Relaxed structures from a DFT study of the etch step (*O)2SiF2 + HF(g) + NH3(g) → (*O)SiF3 + *OH + NH3(g) (HF breaking the Si-O back bond, with NH3 as the proton's relay; once the site has reacted with 1 HF) on amorphous SiO2 with 4.1 OH per nm²

They can include metastable forms and reference structures, such as a clean host or a free molecule. Learned potentials proposed many of the starting structures, and made any amorphous part.

A slab (F3H16NO59Si29), relaxed in r2SCAN+rVV10 with the first 34 atoms held:
108
Lattice="12.0481 0 0 -0.1842 12.0409 0 0 0 25" pbc="T T F"
H 6.495 8.504 6
H 1.397 2.37 6.221
H 5.891 4.253 6.189
H 11.44 11.547 6.235
O 0.269 11.591 6.618
O 0.771 2.226 6.933
O 8.161 3.645 7.092
H 10.633 4.226 7.212
Si 6.606 3.958 7.436
Si 6.571 8.685 7.449
Si 0.771 0.764 7.654
O 7.192 10.182 7.744
H 2.94 4.14 7.884
Si 9.444 3.98 8.027
O 5.941 2.668 8.148
O 7.549 7.546 8.092
O 5.076 8.57 8.086
O 2.237 0.405 8.21
O 6.488 5.182 8.481
O 9.145 0.083 8.704
O 11.695 0.874 8.784
O 9.067 5.368 8.81
O 3.884 10.753 8.875
O 9.703 2.679 8.951
Si 7.654 6.183 8.968
Si 7.948 10.878 9.001
Si 3.326 0.06 9.347
Si 10.2 1.178 9.301
Si 4.285 9.267 9.312
O 8.806 9.659 9.647
O 2.968 8.441 9.835
O 6.863 11.426 10.101
O 5.329 9.28 10.562
O 2.308 11.819 10.685
Si 2.938 4.257 9.349
O 2.955 5.855 9.494
Si 5.343 2.518 9.643
O 4.478 1.149 9.66
O 4.309 3.699 10.005
O 1.71 3.539 10.167
O 7.351 6.471 10.525
Si 2.856 7.019 10.58
O 6.587 2.655 10.655
O 10.26 1.048 10.905
Si 9.269 9.532 11.2
O 1.439 6.8 11.331
O 10.812 9.907 11.416
O 4.159 7.028 11.562
Si 1.279 3.235 11.716
Si 7.153 11.56 11.708
O 11.722 3.058 11.798
O 8.996 8.058 11.769
O 9.031 3.156 11.895
Si 4.987 8.395 11.91
Si 10.357 2.207 12.044
Si 7.502 2.574 11.991
Si 7.692 7.117 11.957
O 8.374 10.566 12.071
Si 2.053 0.255 12.155
O 7.745 0.987 12.173
O 2.049 1.888 12.256
O 0.372 11.76 12.337
O 6.426 7.987 12.504
O 1.751 4.524 12.614
Si 11.621 10.413 12.72
Si 1.228 6.068 12.766
O 5.974 11.169 12.759
O 4.018 9.242 12.884
O 8.039 6.025 13.071
O 0.559 9.204 13.124
O 6.678 3.23 13.206
O 11.757 6.083 13.327
O 2.816 11.618 13.298
O 10.373 1.502 13.486
O 2.053 7.035 13.797
H 7.204 3.641 13.921
O 10.634 10.889 13.919
H 3.76 3.332 13.984
Si 3.431 10.264 13.99
Si 1.275 8.381 14.338
H 8.011 9.839 14.372
Si 6.139 11.031 14.382
H 3.572 1.793 14.525
Si 10.74 0.353 14.571
Si 8.309 6.112 14.673
N 3.425 2.771 14.763
O 7.143 9.813 14.796
Si 11.335 6.435 14.889
O 9.76 6.781 14.938
O 2.364 9.444 14.907
O 4.654 10.739 14.942
H 2.261 2.964 14.964
O 6.877 0.361 15.052
O 8.218 4.538 15.079
F 1.05 3.101 15.169
O 0.076 0.682 15.302
H 0.396 1.615 15.312
O 0.112 7.807 15.308
H 7.093 7.892 15.351
O 7.172 6.934 15.461
O 9.491 0.272 15.609
H 3.989 2.991 15.578
H 0.167 4.451 15.612
O 11.649 5.211 15.869
H 8.42 4.211 15.958
Si 8.042 0.652 16.131
F 7.96 2.187 16.492
F 7.556 11.913 17.457

A slab (F3H16NO59Si29), relaxed in r2SCAN+rVV10 with the first 34 atoms held:
108
Lattice="12.0481 0 0 -0.1842 12.0409 0 0 0 25" pbc="T T F"
H 6.495 8.504 6
H 1.397 2.37 6.221
H 5.891 4.253 6.189
H 11.44 11.547 6.235
O 0.269 11.591 6.618
O 0.771 2.226 6.933
O 8.161 3.645 7.092
H 10.633 4.226 7.212
Si 6.606 3.958 7.436
Si 6.571 8.685 7.449
Si 0.771 0.764 7.654
O 7.192 10.182 7.744
H 2.94 4.14 7.884
Si 9.444 3.98 8.027
O 5.941 2.668 8.148
O 7.549 7.546 8.092
O 5.076 8.57 8.086
O 2.237 0.405 8.21
O 6.488 5.182 8.481
O 9.145 0.083 8.704
O 11.695 0.874 8.784
O 9.067 5.368 8.81
O 3.884 10.753 8.875
O 9.703 2.679 8.951
Si 7.654 6.183 8.968
Si 7.948 10.878 9.001
Si 3.326 0.06 9.347
Si 10.2 1.178 9.301
Si 4.285 9.267 9.312
O 8.806 9.659 9.647
O 2.968 8.441 9.835
O 6.863 11.426 10.101
O 5.329 9.28 10.562
O 2.308 11.819 10.685
Si 2.939 4.256 9.349
O 2.949 5.854 9.496
Si 5.344 2.518 9.643
O 4.477 1.15 9.661
O 4.311 3.701 10.004
O 1.714 3.535 10.169
O 7.351 6.471 10.524
Si 2.854 7.019 10.581
O 6.587 2.657 10.657
O 10.258 1.043 10.905
Si 9.272 9.534 11.199
O 1.434 6.804 11.331
O 10.815 9.908 11.415
O 4.159 7.026 11.56
Si 1.28 3.231 11.716
Si 7.153 11.558 11.709
O 11.726 3.047 11.796
O 8.998 8.058 11.767
O 9.034 3.152 11.893
Si 4.988 8.393 11.909
Si 10.357 2.201 12.044
Si 7.504 2.573 11.991
Si 7.695 7.117 11.954
O 8.378 10.568 12.07
Si 2.059 0.252 12.16
O 7.743 0.987 12.173
O 2.063 1.89 12.263
O 0.373 11.768 12.335
O 6.427 7.984 12.502
O 1.737 4.526 12.615
Si 11.626 10.417 12.717
Si 1.213 6.071 12.763
O 5.977 11.162 12.76
O 4.02 9.231 12.889
O 8.041 6.022 13.067
O 0.569 9.208 13.118
O 6.686 3.234 13.207
O 11.744 6.09 13.326
O 2.816 11.598 13.289
O 10.373 1.499 13.487
O 2.044 7.028 13.801
H 3.557 2.687 13.882
H 7.217 3.638 13.922
O 10.641 10.888 13.918
Si 3.435 10.259 13.993
Si 1.275 8.385 14.336
H 8.02 9.837 14.387
Si 6.142 11.024 14.384
Si 10.744 0.351 14.573
H 3.73 4.145 14.61
N 3.399 3.195 14.749
Si 8.307 6.116 14.669
O 7.146 9.804 14.797
Si 11.321 6.451 14.888
O 9.748 6.808 14.931
O 2.369 9.436 14.911
O 4.66 10.725 14.945
H 2.231 3.177 14.993
O 6.883 0.353 15.053
O 8.238 4.542 15.077
F 1.011 3.131 15.201
O 0.08 0.68 15.303
H 0.401 1.612 15.321
O 0.105 7.818 15.303
H 7.074 7.882 15.343
H 3.953 2.763 15.481
O 7.154 6.923 15.451
O 9.496 0.267 15.61
H 0.124 4.455 15.623
O 11.626 5.233 15.876
H 8.447 4.219 15.956
Si 8.046 0.65 16.13
F 7.965 2.187 16.482
F 7.563 11.919 17.462

A slab (F3H16NO59Si29), relaxed in r2SCAN+rVV10 with the first 34 atoms held:
108
Lattice="12.0481 0 0 -0.1842 12.0409 0 0 0 25" pbc="T T F"
H 6.495 8.504 6
H 1.397 2.37 6.221
H 5.891 4.253 6.189
H 11.44 11.547 6.235
O 0.269 11.591 6.618
O 0.771 2.226 6.933
O 8.161 3.645 7.092
H 10.633 4.226 7.212
Si 6.606 3.958 7.436
Si 6.571 8.685 7.449
Si 0.771 0.764 7.654
O 7.192 10.182 7.744
H 2.94 4.14 7.884
Si 9.444 3.98 8.027
O 5.941 2.668 8.148
O 7.549 7.546 8.092
O 5.076 8.57 8.086
O 2.237 0.405 8.21
O 6.488 5.182 8.481
O 9.145 0.083 8.704
O 11.695 0.874 8.784
O 9.067 5.368 8.81
O 3.884 10.753 8.875
O 9.703 2.679 8.951
Si 7.654 6.183 8.968
Si 7.948 10.878 9.001
Si 3.326 0.06 9.347
Si 10.2 1.178 9.301
Si 4.285 9.267 9.312
O 8.806 9.659 9.647
O 2.968 8.441 9.835
O 6.863 11.426 10.101
O 5.329 9.28 10.562
O 2.308 11.819 10.685
Si 2.941 4.262 9.35
O 2.964 5.86 9.499
Si 5.343 2.518 9.643
O 4.481 1.148 9.657
O 4.314 3.703 10.002
O 1.711 3.556 10.165
O 7.36 6.47 10.527
Si 2.843 7.022 10.585
O 6.593 2.657 10.652
O 10.256 1.039 10.905
Si 9.276 9.54 11.195
O 1.423 6.807 11.328
O 10.82 9.922 11.385
O 4.146 7.032 11.579
Si 1.286 3.245 11.716
Si 7.153 11.561 11.708
O 11.726 3.051 11.791
O 9.002 8.068 11.775
O 9.042 3.144 11.902
Si 4.988 8.4 11.911
Si 10.37 2.199 12.041
Si 7.508 2.574 11.986
Si 7.704 7.118 11.956
O 8.381 10.572 12.069
Si 2.066 0.278 12.156
O 7.743 0.988 12.178
O 2.058 1.904 12.239
O 0.371 11.798 12.336
O 6.424 7.97 12.503
O 1.705 4.544 12.614
Si 11.636 10.435 12.681
Si 1.198 6.085 12.772
O 5.98 11.158 12.757
O 4.033 9.234 12.903
O 8.063 6.03 13.074
O 0.591 9.241 13.079
O 6.701 3.257 13.197
O 11.732 6.141 13.344
O 2.817 11.602 13.274
O 10.401 1.487 13.487
H 4.198 5.767 13.741
O 2.041 7.073 13.776
H 7.244 3.627 13.923
O 10.631 10.875 13.886
Si 3.441 10.283 13.988
H 4.82 4.311 14.135
Si 1.279 8.424 14.31
H 7.987 9.796 14.311
Si 6.144 11.022 14.38
N 4.365 5.136 14.519
Si 10.728 0.327 14.556
Si 8.311 6.106 14.679
O 7.141 9.786 14.779
Si 11.338 6.501 14.914
O 2.363 9.474 14.906
O 4.665 10.735 14.948
O 6.918 0.337 15.046
O 9.748 6.776 14.988
O 8.207 4.535 15.088
H 5.037 5.596 15.128
H 3.15 4.87 15.157
O 0.07 0.735 15.269
O 0.094 7.898 15.28
H 7.067 7.878 15.33
O 7.135 6.917 15.435
O 9.518 0.239 15.631
F 2.218 4.679 15.63
H 0.586 5.005 15.914
O 11.699 5.302 15.909
H 8.43 4.197 15.958
H 0.317 0.34 16.107
Si 8.059 0.632 16.138
F 8.003 2.169 16.489
F 7.578 11.898 17.468

A slab (F3H16NO59Si29), relaxed in r2SCAN+rVV10 with the first 34 atoms held:
108
Lattice="12.0481 0 0 -0.1842 12.0409 0 0 0 25" pbc="T T F"
H 6.495 8.504 6
H 1.397 2.37 6.221
H 5.891 4.253 6.189
H 11.44 11.547 6.235
O 0.269 11.591 6.618
O 0.771 2.226 6.933
O 8.161 3.645 7.092
H 10.633 4.226 7.212
Si 6.606 3.958 7.436
Si 6.571 8.685 7.449
Si 0.771 0.764 7.654
O 7.192 10.182 7.744
H 2.94 4.14 7.884
Si 9.444 3.98 8.027
O 5.941 2.668 8.148
O 7.549 7.546 8.092
O 5.076 8.57 8.086
O 2.237 0.405 8.21
O 6.488 5.182 8.481
O 9.145 0.083 8.704
O 11.695 0.874 8.784
O 9.067 5.368 8.81
O 3.884 10.753 8.875
O 9.703 2.679 8.951
Si 7.654 6.183 8.968
Si 7.948 10.878 9.001
Si 3.326 0.06 9.347
Si 10.2 1.178 9.301
Si 4.285 9.267 9.312
O 8.806 9.659 9.647
O 2.968 8.441 9.835
O 6.863 11.426 10.101
O 5.329 9.28 10.562
O 2.308 11.819 10.685
Si 2.956 4.266 9.351
O 2.973 5.864 9.487
Si 5.351 2.515 9.645
O 4.478 1.151 9.661
O 4.326 3.705 10.003
O 1.732 3.564 10.189
O 7.363 6.475 10.526
Si 2.866 7.017 10.584
O 6.602 2.646 10.653
O 10.267 1.032 10.904
Si 9.269 9.536 11.197
O 1.454 6.772 11.343
O 10.812 9.928 11.384
O 4.17 7.027 11.562
Si 1.301 3.232 11.728
Si 7.149 11.565 11.707
O 11.744 3.038 11.795
O 9.014 8.061 11.771
O 9.066 3.149 11.881
Si 4.996 8.395 11.912
Si 10.381 2.192 12.038
Si 7.535 2.576 11.979
Si 7.706 7.12 11.959
O 8.366 10.562 12.073
Si 2.068 0.261 12.159
O 7.766 0.988 12.174
O 2.068 1.89 12.265
O 0.373 11.787 12.337
O 6.443 8.003 12.495
O 1.715 4.508 12.672
Si 11.636 10.423 12.679
O 5.955 11.201 12.748
Si 1.211 6.058 12.783
O 4.024 9.225 12.896
O 8.045 6.035 13.077
O 0.582 9.216 13.069
O 6.75 3.26 13.198
O 11.723 6.092 13.316
O 2.81 11.589 13.284
O 10.405 1.49 13.488
O 2.012 7.037 13.82
H 7.265 3.73 13.896
O 10.64 10.864 13.889
Si 3.425 10.254 13.99
H 5.054 2.835 14.178
Si 1.25 8.404 14.316
H 8.002 9.916 14.294
Si 6.112 11.074 14.374
Si 10.681 0.305 14.554
H 3.602 3.385 14.728
Si 8.198 6.138 14.705
O 7.162 9.887 14.77
Si 11.289 6.482 14.853
O 2.343 9.448 14.905
O 4.644 10.732 14.944
N 4.452 2.903 14.998
O 9.709 6.698 14.976
O 6.809 0.415 15.052
O 7.976 4.623 15.218
H 7.09 8.056 15.242
H 4.204 1.964 15.29
O 0.03 7.879 15.252
O 0.013 0.581 15.357
O 7.122 7.102 15.402
O 9.416 0.223 15.553
H 0.112 1.422 15.807
O 11.814 5.25 15.774
H 7.248 4.448 15.875
H 5.235 3.603 15.959
Si 7.991 0.651 16.13
F 8.006 2.161 16.536
F 5.876 4.117 16.603
H 11.628 5.284 16.714
F 7.516 11.853 17.422

A slab (F3H13O59Si29), relaxed in r2SCAN+rVV10 with the first 34 atoms held:
104
Lattice="12.0481 0 0 -0.1842 12.0409 0 0 0 25" pbc="T T F"
H 6.495 8.504 6
H 1.397 2.37 6.221
H 5.891 4.253 6.189
H 11.44 11.547 6.235
O 0.269 11.591 6.618
O 0.771 2.226 6.933
O 8.161 3.645 7.092
H 10.633 4.226 7.212
Si 6.606 3.958 7.436
Si 6.571 8.685 7.449
Si 0.771 0.764 7.654
O 7.192 10.182 7.744
H 2.94 4.14 7.884
Si 9.444 3.98 8.027
O 5.941 2.668 8.148
O 7.549 7.546 8.092
O 5.076 8.57 8.086
O 2.237 0.405 8.21
O 6.488 5.182 8.481
O 9.145 0.083 8.704
O 11.695 0.874 8.784
O 9.067 5.368 8.81
O 3.884 10.753 8.875
O 9.703 2.679 8.951
Si 7.654 6.183 8.968
Si 7.948 10.878 9.001
Si 3.326 0.06 9.347
Si 10.2 1.178 9.301
Si 4.285 9.267 9.312
O 8.806 9.659 9.647
O 2.968 8.441 9.835
O 6.863 11.426 10.101
O 5.329 9.28 10.562
O 2.308 11.819 10.685
Si 2.95 4.263 9.349
O 2.962 5.863 9.479
Si 5.349 2.517 9.648
O 4.479 1.151 9.66
O 4.322 3.707 9.998
O 1.724 3.567 10.186
O 7.358 6.474 10.529
Si 2.87 7.014 10.577
O 6.595 2.654 10.665
O 10.255 1.03 10.904
Si 9.281 9.542 11.193
O 1.46 6.782 11.345
O 10.835 9.899 11.373
O 4.182 7.015 11.544
Si 1.287 3.231 11.724
Si 7.155 11.547 11.713
O 11.725 3.046 11.784
O 9.008 8.067 11.762
O 9.049 3.132 11.906
Si 4.989 8.392 11.904
Si 10.375 2.187 12.038
Si 7.512 2.568 12.001
Si 7.697 7.142 11.953
O 8.411 10.598 12.05
Si 2.065 0.262 12.157
O 7.716 0.98 12.206
O 2.04 1.884 12.25
O 0.38 11.76 12.34
O 6.434 8.015 12.504
O 1.69 4.507 12.667
Si 11.654 10.388 12.671
Si 1.219 6.06 12.777
O 5.976 11.13 12.759
O 3.981 9.205 12.866
O 8.034 6.065 13.093
O 0.602 9.177 13.056
O 6.742 3.244 13.239
O 11.741 6.122 13.34
O 2.81 11.585 13.279
O 10.427 1.468 13.481
O 2.042 7.015 13.826
H 7.245 3.791 13.87
O 10.679 10.815 13.899
Si 3.416 10.242 13.966
Si 1.28 8.387 14.308
F 4.307 2.159 14.413
Si 6.07 11.169 14.394
Si 10.664 0.267 14.529
Si 8.241 6.27 14.694
O 6.43 0.666 14.941
Si 11.299 6.521 14.877
O 9.735 6.842 14.941
O 2.341 9.451 14.905
O 4.633 10.669 14.931
O 7.235 10.225 14.987
O 8.051 4.748 15.247
H 8.07 10.693 15.188
O 0.097 7.873 15.29
H 7.216 8.199 15.284
O 9.32 0.079 15.446
O 11.964 0.713 15.39
O 7.171 7.238 15.402
H 8.732 0.834 15.538
Si 5.352 1.721 15.488
O 11.574 5.307 15.91
H 0.393 4.901 15.957
H 0.231 0.127 16.081
F 6.105 2.97 16.072
H 7.601 4.606 16.081
F 4.542 1.118 16.69

A slab (F3H13O59Si29), relaxed in r2SCAN+rVV10 with the first 34 atoms held:
104
Lattice="12.0481 0 0 -0.1842 12.0409 0 0 0 25" pbc="T T F"
H 6.495 8.504 6
H 1.397 2.37 6.221
H 5.891 4.253 6.189
H 11.44 11.547 6.235
O 0.269 11.591 6.618
O 0.771 2.226 6.933
O 8.161 3.645 7.092
H 10.633 4.226 7.212
Si 6.606 3.958 7.436
Si 6.571 8.685 7.449
Si 0.771 0.764 7.654
O 7.192 10.182 7.744
H 2.94 4.14 7.884
Si 9.444 3.98 8.027
O 5.941 2.668 8.148
O 7.549 7.546 8.092
O 5.076 8.57 8.086
O 2.237 0.405 8.21
O 6.488 5.182 8.481
O 9.145 0.083 8.704
O 11.695 0.874 8.784
O 9.067 5.368 8.81
O 3.884 10.753 8.875
O 9.703 2.679 8.951
Si 7.654 6.183 8.968
Si 7.948 10.878 9.001
Si 3.326 0.06 9.347
Si 10.2 1.178 9.301
Si 4.285 9.267 9.312
O 8.806 9.659 9.647
O 2.968 8.441 9.835
O 6.863 11.426 10.101
O 5.329 9.28 10.562
O 2.308 11.819 10.685
Si 2.951 4.261 9.351
O 2.964 5.861 9.485
Si 5.351 2.515 9.647
O 4.479 1.15 9.66
O 4.324 3.705 10
O 1.725 3.566 10.19
O 7.357 6.473 10.53
Si 2.87 7.016 10.581
O 6.606 2.648 10.651
O 10.258 1.028 10.905
Si 9.28 9.539 11.193
O 1.461 6.783 11.351
O 10.838 9.887 11.371
O 4.179 7.021 11.551
Si 1.288 3.23 11.728
Si 7.16 11.552 11.711
O 11.728 3.038 11.795
O 9.005 8.065 11.765
O 9.054 3.13 11.915
Si 4.987 8.398 11.907
Si 10.376 2.179 12.046
Si 7.513 2.572 11.996
Si 7.69 7.142 11.955
O 8.417 10.602 12.048
Si 2.067 0.262 12.157
O 7.72 0.984 12.201
O 2.047 1.885 12.256
O 0.383 11.755 12.335
O 6.432 8.022 12.505
O 1.691 4.508 12.67
Si 11.659 10.381 12.664
Si 1.226 6.063 12.785
O 5.982 11.132 12.756
O 3.984 9.218 12.868
O 8.018 6.07 13.104
O 0.612 9.176 13.056
O 6.718 3.27 13.2
O 2.817 11.598 13.284
O 11.75 6.127 13.354
O 10.428 1.455 13.488
H 7.2 3.805 13.85
O 2.053 7.019 13.829
O 10.684 10.809 13.893
Si 3.429 10.256 13.971
Si 1.296 8.393 14.309
Si 6.077 11.187 14.388
Si 10.722 0.261 14.532
Si 8.248 6.292 14.698
O 6.45 0.686 14.883
Si 11.303 6.541 14.884
O 9.741 6.872 14.941
O 2.35 9.465 14.908
O 4.647 10.681 14.937
O 7.249 10.255 14.997
O 8.057 4.766 15.238
H 8.079 10.726 15.204
O 0.024 0.717 15.314
O 0.114 7.883 15.298
H 7.246 8.232 15.282
O 7.19 7.273 15.406
O 9.446 0.065 15.538
F 5.376 2.906 15.817
O 11.55 5.328 15.929
H 0.363 0.133 15.996
H 9.092 0.859 15.952
H 0.385 4.975 16.046
Si 6.27 1.665 16.114
H 8.176 4.554 16.165
F 7.703 2.195 16.542
F 5.679 0.932 17.367

A slab (F3H13O59Si29), relaxed in r2SCAN+rVV10 with the first 34 atoms held:
104
Lattice="12.0481 0 0 -0.1842 12.0409 0 0 0 25" pbc="T T F"
H 6.495 8.504 6
H 1.397 2.37 6.221
H 5.891 4.253 6.189
H 11.44 11.547 6.235
O 0.269 11.591 6.618
O 0.771 2.226 6.933
O 8.161 3.645 7.092
H 10.633 4.226 7.212
Si 6.606 3.958 7.436
Si 6.571 8.685 7.449
Si 0.771 0.764 7.654
O 7.192 10.182 7.744
H 2.94 4.14 7.884
Si 9.444 3.98 8.027
O 5.941 2.668 8.148
O 7.549 7.546 8.092
O 5.076 8.57 8.086
O 2.237 0.405 8.21
O 6.488 5.182 8.481
O 9.145 0.083 8.704
O 11.695 0.874 8.784
O 9.067 5.368 8.81
O 3.884 10.753 8.875
O 9.703 2.679 8.951
Si 7.654 6.183 8.968
Si 7.948 10.878 9.001
Si 3.326 0.06 9.347
Si 10.2 1.178 9.301
Si 4.285 9.267 9.312
O 8.806 9.659 9.647
O 2.968 8.441 9.835
O 6.863 11.426 10.101
O 5.329 9.28 10.562
O 2.308 11.819 10.685
Si 2.944 4.271 9.351
O 2.974 5.868 9.493
Si 5.345 2.52 9.649
O 4.482 1.149 9.66
O 4.312 3.703 9.998
O 1.711 3.584 10.185
O 7.345 6.469 10.525
Si 2.869 7.022 10.59
O 6.577 2.675 10.688
O 10.268 1.044 10.906
Si 9.271 9.525 11.196
O 1.456 6.791 11.348
O 10.818 9.905 11.388
O 4.172 7.039 11.57
Si 1.284 3.251 11.728
Si 7.148 11.53 11.709
O 11.722 3.063 11.804
O 9.014 8.041 11.752
O 9.042 3.15 11.905
Si 7.69 7.131 11.949
Si 4.991 8.412 11.92
Si 10.37 2.201 12.04
Si 7.524 2.541 11.996
O 7.777 0.961 12.142
O 8.378 10.552 12.065
Si 2.058 0.277 12.151
O 2.043 1.901 12.241
O 0.363 11.791 12.321
O 6.44 8.017 12.503
O 1.689 4.526 12.669
Si 11.647 10.417 12.67
O 5.956 11.179 12.749
Si 1.217 6.081 12.79
O 4.013 9.241 12.897
O 8.013 6.037 13.078
O 0.605 9.225 13.069
O 6.76 3.068 13.319
O 11.732 6.141 13.335
O 2.794 11.607 13.278
O 10.401 1.493 13.493
O 2.035 7.054 13.822
H 7.23 3.666 13.933
O 10.67 10.864 13.899
Si 3.441 10.292 13.987
Si 1.29 8.426 14.316
H 6.582 1.446 14.401
Si 6.097 11.227 14.397
Si 10.739 0.318 14.54
Si 8.249 6.225 14.677
O 6.715 0.645 14.933
Si 11.31 6.559 14.873
O 9.73 6.841 14.919
O 2.357 9.487 14.912
O 7.161 10.117 14.942
O 4.642 10.778 14.941
H 8.084 10.398 14.953
O 8.122 4.675 15.173
O 0.05 0.793 15.285
O 0.082 7.921 15.281
H 7.126 8.098 15.284
O 7.157 7.138 15.417
O 9.506 0.176 15.596
H 11.509 4.507 15.776
O 11.764 5.419 15.928
H 0.417 0.259 15.993
H 8.03 4.441 16.099
F 8.315 2.286 16.66
Si 8.865 0.833 16.903
F 7.57 11.962 17.508
F 9.988 0.99 17.992
